Relaxed structures from a DFT study of SiMe3(NMe2) adsorbed on bare Ni(111)

They can include metastable forms and reference structures, such as a clean host or a free molecule. Learned potentials proposed many of the starting structures, and made any amorphous part.

A slab (C5H15NNi64Si, net moment 50 μB), relaxed in r2SCAN+rVV10 with the first 32 atoms held:
86
Lattice="9.8011 0 0 -4.9006 8.488 0 0 0 27" pbc="T T F"
Ni 0 1.415 5
Ni 2.45 1.415 5
Ni 4.901 1.415 5
Ni 7.351 1.415 5
Ni -1.225 3.537 5
Ni 1.225 3.537 5
Ni 3.675 3.537 5
Ni 6.126 3.537 5
Ni -2.45 5.659 5
Ni 0 5.659 5
Ni 2.45 5.659 5
Ni 4.901 5.659 5
Ni -3.675 7.781 5
Ni -1.225 7.781 5
Ni 1.225 7.781 5
Ni 3.675 7.781 5
Ni 1.225 0.707 7.001
Ni 3.675 0.707 7.001
Ni 6.126 0.707 7.001
Ni 8.576 0.707 7.001
Ni 0 2.829 7.001
Ni 2.45 2.829 7.001
Ni 4.901 2.829 7.001
Ni 7.351 2.829 7.001
Ni -1.225 4.951 7.001
Ni 1.225 4.951 7.001
Ni 3.675 4.951 7.001
Ni 6.126 4.951 7.001
Ni -2.45 7.073 7.001
Ni 0 7.073 7.001
Ni 2.45 7.073 7.001
Ni 4.901 7.073 7.001
Ni -1.208 2.118 8.984
Ni 1.235 2.117 8.985
Ni 3.686 2.113 8.982
Ni 6.14 2.113 8.984
Ni -2.434 4.238 8.991
Ni 2.461 4.237 8.981
Ni 4.914 4.238 8.984
Ni 0.014 4.256 9.033
Ni -1.197 6.349 9.034
Ni 1.222 6.348 9.027
Ni -3.658 6.359 8.985
Ni 3.684 6.36 8.983
Ni -4.888 8.481 8.982
Ni -2.435 8.476 8.984
Ni 0.013 8.479 8.982
Ni 2.461 8.476 8.985
Ni 0.024 1.397 10.967
Ni 2.474 1.402 10.974
Ni 4.92 1.411 10.965
Ni 7.371 1.404 10.967
Ni -1.21 3.513 10.975
Ni 1.256 3.506 10.957
Ni 3.706 3.517 10.963
Ni 6.14 3.518 10.964
Ni -2.439 5.645 10.982
Ni 2.493 5.643 10.956
Ni 4.918 5.645 10.96
Ni -3.658 7.776 10.963
Ni -1.214 7.785 10.959
Ni 1.254 7.787 10.963
Ni 3.702 7.771 10.967
Ni 0.02 5.646 11.256
H 6.633 5.452 13.124
H -1.082 2.887 13.225
H 2.362 5.504 13.236
H 1.289 7.602 13.195
N 0.268 5.76 13.442
H 1.458 3.998 13.482
H -0.436 7.763 13.58
C 1.52 5.048 13.777
C 0.465 7.183 13.793
H -2.653 6.951 13.909
C -2.708 5.867 14.034
C -1.113 3.226 14.269
Si -1.079 5.076 14.447
H 7.756 2.843 14.696
H -0.281 2.748 14.791
H 1.748 5.113 14.85
H 6.393 5.66 14.851
H 0.737 7.302 14.85
C -0.731 5.478 16.248
H -0.858 6.539 16.472
H 0.263 5.175 16.583
H -1.455 4.931 16.858

A slab (C5H15NNi64Si, net moment 50 μB), relaxed in r2SCAN+rVV10 with the first 32 atoms held:
86
Lattice="9.8011 0 0 -4.9006 8.488 0 0 0 27" pbc="T T F"
Ni 0 1.415 5
Ni 2.45 1.415 5
Ni 4.901 1.415 5
Ni 7.351 1.415 5
Ni -1.225 3.537 5
Ni 1.225 3.537 5
Ni 3.675 3.537 5
Ni 6.126 3.537 5
Ni -2.45 5.659 5
Ni 0 5.659 5
Ni 2.45 5.659 5
Ni 4.901 5.659 5
Ni -3.675 7.781 5
Ni -1.225 7.781 5
Ni 1.225 7.781 5
Ni 3.675 7.781 5
Ni 1.225 0.707 7.001
Ni 3.675 0.707 7.001
Ni 6.126 0.707 7.001
Ni 8.576 0.707 7.001
Ni 0 2.829 7.001
Ni 2.45 2.829 7.001
Ni 4.901 2.829 7.001
Ni 7.351 2.829 7.001
Ni -1.225 4.951 7.001
Ni 1.225 4.951 7.001
Ni 3.675 4.951 7.001
Ni 6.126 4.951 7.001
Ni -2.45 7.073 7.001
Ni 0 7.073 7.001
Ni 2.45 7.073 7.001
Ni 4.901 7.073 7.001
Ni 7.364 0.01 9.039
Ni 1.233 2.115 8.983
Ni 3.691 2.114 8.983
Ni 6.154 2.103 9.024
Ni 8.573 2.102 9.029
Ni -2.437 4.233 8.987
Ni 0.012 4.233 8.983
Ni 2.462 4.238 8.978
Ni 4.913 4.233 8.98
Ni -3.664 6.359 8.985
Ni -1.211 6.359 8.986
Ni 1.241 6.364 8.984
Ni 3.684 6.364 8.985
Ni -4.891 8.481 8.988
Ni -2.437 8.483 8.985
Ni 0.015 8.481 8.985
Ni 0.042 1.398 10.96
Ni 2.47 1.402 10.974
Ni 4.9 1.397 10.957
Ni -1.197 3.543 10.963
Ni 1.251 3.526 10.963
Ni 3.689 3.527 10.96
Ni 6.137 3.543 10.957
Ni 0.019 5.648 10.967
Ni 2.467 5.639 10.959
Ni 4.924 5.644 10.96
Ni -2.43 5.653 10.971
Ni -3.645 7.766 10.968
Ni -1.212 7.766 10.97
Ni 1.235 7.761 10.974
Ni 3.704 7.76 10.982
Ni 7.371 1.401 11.258
H 3.868 7.026 13.132
H 6.104 3.377 13.236
H -1.345 3.466 13.204
H 0.628 7.539 13.224
N 7.349 1.674 13.448
H 5.231 1.855 13.491
H -0.361 2.039 13.58
C 6.117 2.422 13.781
C -1.305 2.54 13.798
H 4.918 8.203 13.932
C 3.999 7.623 14.046
C 0.917 7.712 14.27
Si 7.409 0.166 14.454
H 1.032 6.726 14.729
H 0.079 8.215 14.759
H 6.065 2.659 14.854
H -1.332 2.832 14.857
H 4.156 6.907 14.86
C 7.576 0.664 16.257
H 8.558 1.081 16.488
H 6.817 1.375 16.59
H 2.557 8.25 16.865

A slab (C5H15NNi64Si, net moment 50 μB), relaxed in r2SCAN+rVV10 with the first 32 atoms held:
86
Lattice="9.8011 0 0 -4.9006 8.488 0 0 0 27" pbc="T T F"
Ni 0 1.415 5
Ni 2.45 1.415 5
Ni 4.901 1.415 5
Ni 7.351 1.415 5
Ni -1.225 3.537 5
Ni 1.225 3.537 5
Ni 3.675 3.537 5
Ni 6.126 3.537 5
Ni -2.45 5.659 5
Ni 0 5.659 5
Ni 2.45 5.659 5
Ni 4.901 5.659 5
Ni -3.675 7.781 5
Ni -1.225 7.781 5
Ni 1.225 7.781 5
Ni 3.675 7.781 5
Ni 1.225 0.707 7.001
Ni 3.675 0.707 7.001
Ni 6.126 0.707 7.001
Ni 8.576 0.707 7.001
Ni 0 2.829 7.001
Ni 2.45 2.829 7.001
Ni 4.901 2.829 7.001
Ni 7.351 2.829 7.001
Ni -1.225 4.951 7.001
Ni 1.225 4.951 7.001
Ni 3.675 4.951 7.001
Ni 6.126 4.951 7.001
Ni -2.45 7.073 7.001
Ni 0 7.073 7.001
Ni 2.45 7.073 7.001
Ni 4.901 7.073 7.001
Ni -1.213 2.115 8.978
Ni 1.238 2.11 8.98
Ni 3.689 2.111 8.987
Ni 6.138 2.111 8.984
Ni -2.434 4.242 8.984
Ni 0.009 4.241 8.986
Ni 2.462 4.237 8.985
Ni 4.915 4.237 8.986
Ni -3.66 6.359 8.986
Ni -1.211 6.376 9.039
Ni 1.235 6.359 8.988
Ni 3.689 6.361 8.985
Ni -4.884 8.48 8.983
Ni -2.422 8.469 9.024
Ni -0.002 8.468 9.029
Ni 2.459 8.481 8.983
Ni 0.014 1.405 10.96
Ni 2.463 1.421 10.957
Ni 4.93 1.42 10.963
Ni 7.378 1.404 10.963
Ni -1.207 3.516 10.959
Ni 1.249 3.521 10.96
Ni 3.696 3.531 10.971
Ni 6.146 3.526 10.967
Ni -2.439 5.638 10.975
Ni 0.029 5.638 10.982
Ni 2.482 5.643 10.967
Ni 4.914 5.644 10.97
Ni -3.675 7.763 10.957
Ni 1.269 7.764 10.959
Ni 3.696 7.768 10.974
Ni -1.203 7.766 11.257
H 0.24 4.918 13.122
H 2.414 1.235 13.243
H 4.766 1.352 13.2
H -3.025 5.417 13.229
N -1.22 8.035 13.447
H -3.34 8.189 13.492
H 0.867 8.426 13.576
C 2.44 0.279 13.784
C 4.817 0.428 13.795
H 1.277 6.103 13.926
C 0.364 5.513 14.038
C -2.72 5.569 14.274
Si -1.137 6.527 14.451
H -2.586 4.574 14.708
H 0.528 4.796 14.849
H 6.247 6.052 14.788
H 2.386 0.509 14.858
H 4.788 0.72 14.853
C -0.964 7.028 16.253
H 0.017 7.452 16.476
H -1.725 7.734 16.589
H -1.072 6.126 16.862

A slab (C5H15NNi64Si, net moment 50.1 μB), relaxed in r2SCAN+rVV10 with the first 32 atoms held:
86
Lattice="9.8011 0 0 -4.9006 8.488 0 0 0 27" pbc="T T F"
Ni 0 1.415 5
Ni 2.45 1.415 5
Ni 4.901 1.415 5
Ni 7.351 1.415 5
Ni -1.225 3.537 5
Ni 1.225 3.537 5
Ni 3.675 3.537 5
Ni 6.126 3.537 5
Ni -2.45 5.659 5
Ni 0 5.659 5
Ni 2.45 5.659 5
Ni 4.901 5.659 5
Ni -3.675 7.781 5
Ni -1.225 7.781 5
Ni 1.225 7.781 5
Ni 3.675 7.781 5
Ni 1.225 0.707 7.001
Ni 3.675 0.707 7.001
Ni 6.126 0.707 7.001
Ni 8.576 0.707 7.001
Ni 0 2.829 7.001
Ni 2.45 2.829 7.001
Ni 4.901 2.829 7.001
Ni 7.351 2.829 7.001
Ni -1.225 4.951 7.001
Ni 1.225 4.951 7.001
Ni 3.675 4.951 7.001
Ni 6.126 4.951 7.001
Ni -2.45 7.073 7.001
Ni 0 7.073 7.001
Ni 2.45 7.073 7.001
Ni 4.901 7.073 7.001
Ni -1.213 2.115 8.982
Ni 1.239 2.111 8.986
Ni 3.688 2.113 8.982
Ni 6.136 2.11 8.983
Ni -2.435 4.239 8.984
Ni 0.008 4.241 8.985
Ni 2.461 4.235 8.984
Ni 4.915 4.235 8.982
Ni -3.661 6.358 8.98
Ni -1.212 6.378 9.033
Ni 1.234 6.361 8.993
Ni 3.687 6.36 8.983
Ni -4.884 8.482 8.983
Ni -2.422 8.472 9.026
Ni -0.003 8.47 9.036
Ni 2.457 8.482 8.985
Ni 0.015 1.405 10.968
Ni 2.463 1.422 10.964
Ni 4.93 1.421 10.958
Ni 7.374 1.411 10.963
Ni -1.208 3.52 10.967
Ni 1.246 3.527 10.967
Ni 3.697 3.534 10.965
Ni 6.143 3.526 10.974
Ni -2.44 5.629 10.956
Ni 0.025 5.636 10.976
Ni 2.477 5.64 10.965
Ni 4.912 5.64 10.962
Ni -3.677 7.765 10.957
Ni 1.255 7.768 10.982
Ni 3.699 7.767 10.96
Ni -1.205 7.77 11.258
H 1.975 7.579 13.128
H 2.428 1.249 13.194
H -0.113 5.013 13.237
H -3.551 7.64 13.232
N -1.456 7.892 13.445
H -2.651 6.134 13.491
H 4.153 1.406 13.58
C 3.251 0.829 13.793
C -2.712 7.185 13.779
H 6.367 0.59 13.917
C 1.519 7.994 14.039
C -0.082 5.357 14.28
Si -0.113 7.207 14.453
H 0.849 4.974 14.708
H 2.977 0.95 14.85
H -0.915 4.881 14.804
H -2.944 7.258 14.851
H 2.219 7.783 14.855
C -0.462 7.614 16.253
H 4.566 0.187 16.474
H -1.457 7.313 16.588
H 0.261 7.068 16.866

A slab (C5H15NNi64Si, net moment 39.4 μB), relaxed in rev-vdW-DF2 with the first 32 atoms held:
86
Lattice="9.8913 0 0 -4.9457 8.5661 0 0 0 27.2484" pbc="T T F"
Ni 0 1.428 5.046
Ni 2.472 1.428 5.046
Ni 4.946 1.428 5.046
Ni 7.419 1.428 5.046
Ni -1.236 3.57 5.046
Ni 1.236 3.57 5.046
Ni 3.709 3.57 5.046
Ni 6.182 3.57 5.046
Ni -2.473 5.711 5.046
Ni 0 5.711 5.046
Ni 2.473 5.711 5.046
Ni 4.946 5.711 5.046
Ni -3.709 7.853 5.046
Ni -1.236 7.853 5.046
Ni 1.236 7.853 5.046
Ni 3.709 7.853 5.046
Ni 1.236 0.714 7.065
Ni 3.709 0.714 7.065
Ni 6.182 0.714 7.065
Ni 8.655 0.714 7.065
Ni 0 2.855 7.065
Ni 2.472 2.855 7.065
Ni 4.946 2.855 7.065
Ni 7.419 2.855 7.065
Ni -1.236 4.997 7.065
Ni 1.236 4.997 7.065
Ni 3.709 4.997 7.065
Ni 6.182 4.997 7.065
Ni -2.473 7.138 7.065
Ni 0 7.138 7.065
Ni 2.473 7.138 7.065
Ni 4.946 7.138 7.065
Ni -1.228 2.144 9.072
Ni 1.239 2.141 9.071
Ni 3.711 2.137 9.073
Ni 6.189 2.138 9.072
Ni -2.467 4.281 9.073
Ni 0.005 4.303 9.12
Ni 2.477 4.28 9.067
Ni 4.95 4.282 9.072
Ni -3.698 6.422 9.072
Ni -1.212 6.41 9.124
Ni 1.221 6.41 9.114
Ni 3.711 6.424 9.069
Ni -4.941 8.563 9.072
Ni -2.467 8.559 9.072
Ni 0.004 8.563 9.067
Ni 2.477 8.56 9.07
Ni 0.006 1.421 11.068
Ni 2.477 1.425 11.076
Ni 4.948 1.432 11.066
Ni 7.422 1.425 11.067
Ni -1.239 3.561 11.067
Ni 1.25 3.553 11.056
Ni 3.719 3.561 11.066
Ni 6.179 3.562 11.066
Ni -2.479 5.705 11.07
Ni 2.495 5.705 11.05
Ni 4.948 5.708 11.063
Ni -3.708 7.854 11.067
Ni -1.24 7.864 11.058
Ni 1.245 7.865 11.051
Ni 3.716 7.852 11.07
Ni 0 5.705 11.404
H -1.273 2.911 13.305
H -3.158 5.567 13.274
H 2.357 5.673 13.342
H 1.175 7.733 13.34
H 1.528 4.12 13.645
N 0.243 5.829 13.569
H -0.574 7.802 13.69
C 1.54 5.187 13.91
C 0.358 7.268 13.925
C -2.735 5.856 14.255
H -2.711 6.956 14.296
C -1.1 3.215 14.354
Si -1.078 5.066 14.593
H -0.169 2.733 14.69
H 7.961 2.798 14.948
H 1.773 5.299 14.987
H 6.446 5.505 15.023
H 0.601 7.397 14.997
C -0.672 5.396 16.407
H 0.313 5.014 16.713
H -0.727 6.461 16.673
H -1.425 4.87 17.015

A slab (C5H15NNi64Si, net moment 39.7 μB), relaxed in vdW-DF2 with the first 32 atoms held:
86
Lattice="10.2343 0 0 -5.1172 8.8632 0 0 0 28.1934" pbc="T T F"
Ni 0 1.478 5.221
Ni 2.558 1.478 5.221
Ni 5.118 1.478 5.221
Ni 7.676 1.478 5.221
Ni -1.279 3.693 5.221
Ni 1.279 3.693 5.221
Ni 3.837 3.693 5.221
Ni 6.397 3.693 5.221
Ni -2.558 5.909 5.221
Ni 0 5.909 5.221
Ni 2.558 5.909 5.221
Ni 5.118 5.909 5.221
Ni -3.837 8.125 5.221
Ni -1.279 8.125 5.221
Ni 1.279 8.125 5.221
Ni 3.837 8.125 5.221
Ni 1.279 0.738 7.31
Ni 3.837 0.738 7.31
Ni 6.397 0.738 7.31
Ni 8.955 0.738 7.31
Ni 0 2.954 7.31
Ni 2.558 2.954 7.31
Ni 5.118 2.954 7.31
Ni 7.676 2.954 7.31
Ni -1.279 5.17 7.31
Ni 1.279 5.17 7.31
Ni 3.837 5.17 7.31
Ni 6.397 5.17 7.31
Ni -2.558 7.386 7.31
Ni 0 7.386 7.31
Ni 2.558 7.386 7.31
Ni 5.118 7.386 7.31
Ni 2.557 -0.001 9.389
Ni 5.117 0 9.388
Ni 10.233 0 9.39
Ni -1.279 2.216 9.389
Ni 1.278 2.216 9.389
Ni 3.836 2.215 9.392
Ni 6.396 2.215 9.391
Ni -2.559 4.431 9.39
Ni -0.001 4.439 9.408
Ni 2.558 4.432 9.388
Ni 5.116 4.432 9.39
Ni -3.838 6.648 9.389
Ni -1.273 6.643 9.408
Ni 1.27 6.643 9.41
Ni 3.836 6.649 9.388
Ni 2.559 8.862 9.388
Ni -0.002 1.476 11.457
Ni 2.555 1.479 11.463
Ni 5.113 1.482 11.459
Ni 7.671 1.478 11.458
Ni -1.287 3.689 11.454
Ni 1.281 3.687 11.451
Ni 3.836 3.692 11.459
Ni 6.389 3.692 11.457
Ni -2.57 5.91 11.454
Ni 2.564 5.909 11.452
Ni 5.112 5.91 11.457
Ni -3.843 8.129 11.457
Ni -1.287 8.134 11.45
Ni 1.279 8.135 11.451
Ni 3.836 8.127 11.459
Ni -0.008 5.908 11.552
H -1.266 3.313 14.038
H -2.891 6.148 14.028
H 2.292 5.836 14.138
H 1.11 7.926 14.139
H 1.508 4.344 14.665
N 0.252 6.062 14.683
H -0.576 8.022 14.655
C 1.577 5.416 14.855
C 0.377 7.531 14.852
C -1.177 3.462 15.119
C -2.716 6.161 15.109
H -2.744 7.204 15.436
H -0.298 2.909 15.46
H 8.179 3.004 15.585
Si -1.104 5.294 15.566
H 6.675 5.645 15.581
H 1.991 5.572 15.864
H 0.717 7.808 15.864
C -0.834 5.458 17.44
H 0.091 4.97 17.761
H -0.784 6.505 17.752
H -1.658 4.992 17.989
